Relaxed structures: Si0.96875Ge0.03125/Si on Si0.25Ge0.75(001)

Each layer is strained to the substrate's lattice, and an alloy is one quasirandom cell.

A superlattice of the two layers (GeSi95), relaxed in r2SCAN:
96
Lattice="7.9139 0 0 0 7.9139 0 0 0 31.8655" pbc="T T T"
Si 3.959 0 0.662
Si 7.912 0 0.662
Si -0.001 3.957 0.666
Si 3.958 3.957 0.666
Si 1.978 0 1.983
Si 5.935 0 1.994
Si 1.978 3.957 1.992
Si 5.935 3.957 1.994
Si 1.978 1.973 3.313
Si 5.935 1.979 3.322
Si 1.978 5.941 3.313
Si 5.935 5.935 3.322
Si 0.004 1.975 4.645
Si 3.953 1.975 4.645
Si 0.004 5.939 4.645
Si 3.953 5.939 4.645
Si 0.001 0 5.98
Si 3.956 0 5.98
Si 0.025 3.957 5.959
Si 3.932 3.957 5.959
Si 1.978 0 7.309
Si 5.935 0 7.31
Si 1.978 3.957 7.308
Ge 5.935 3.957 7.309
Si 1.978 1.978 8.638
Si 1.978 5.936 8.638
Si 5.935 1.953 8.66
Si 5.935 5.961 8.66
Si 0.004 1.974 9.974
Si 3.953 1.974 9.974
Si 0.004 5.94 9.974
Si 3.953 5.94 9.974
Si 0.005 0 11.305
Si 3.952 0 11.305
Si 0 3.957 11.296
Si 3.957 3.957 11.296
Si 1.978 0 12.635
Si 5.935 0 12.626
Si 1.978 3.957 12.625
Si 5.935 3.957 12.625
Si 1.978 1.98 13.957
Si 5.935 1.979 13.953
Si 1.978 5.934 13.957
Si 5.935 5.935 13.953
Si -0.001 1.979 15.281
Si 3.958 1.979 15.281
Si -0.001 5.935 15.281
Si 3.958 5.935 15.281
Si 0 0 16.607
Si 3.957 0 16.607
Si 0 3.957 16.608
Si 3.957 3.957 16.608
Si 1.978 0 17.934
Si 5.935 0 17.934
Si 1.978 3.957 17.935
Si 5.935 3.957 17.934
Si 1.978 1.978 19.261
Si 5.935 1.978 19.261
Si 1.978 5.936 19.261
Si 5.935 5.936 19.261
Si 0 1.978 20.588
Si 3.957 1.978 20.588
Si 0 5.936 20.588
Si 3.957 5.936 20.588
Si 0 0 21.915
Si 3.957 0 21.915
Si 0 3.957 21.915
Si 3.957 3.957 21.915
Si 1.978 0 23.242
Si 5.935 0 23.242
Si 1.978 3.957 23.242
Si 5.935 3.957 23.242
Si 1.978 1.978 24.569
Si 5.935 1.978 24.569
Si 1.978 5.935 24.569
Si 5.935 5.935 24.569
Si 0 1.978 25.896
Si 3.957 1.978 25.896
Si 0 5.936 25.896
Si 3.957 5.936 25.896
Si 0 0 27.223
Si 3.957 0 27.223
Si 0 3.957 27.223
Si 3.957 3.957 27.223
Si 5.935 0 28.55
Si 1.978 3.957 28.55
Si 5.935 3.957 28.549
Si 1.978 0 28.55
Si 1.978 1.979 29.877
Si 5.935 1.979 29.876
Si 1.978 5.935 29.877
Si 5.935 5.935 29.876
Si 3.958 1.979 31.203
Si 7.913 1.979 31.203
Si 3.958 5.935 31.203
Si 7.913 5.935 31.203
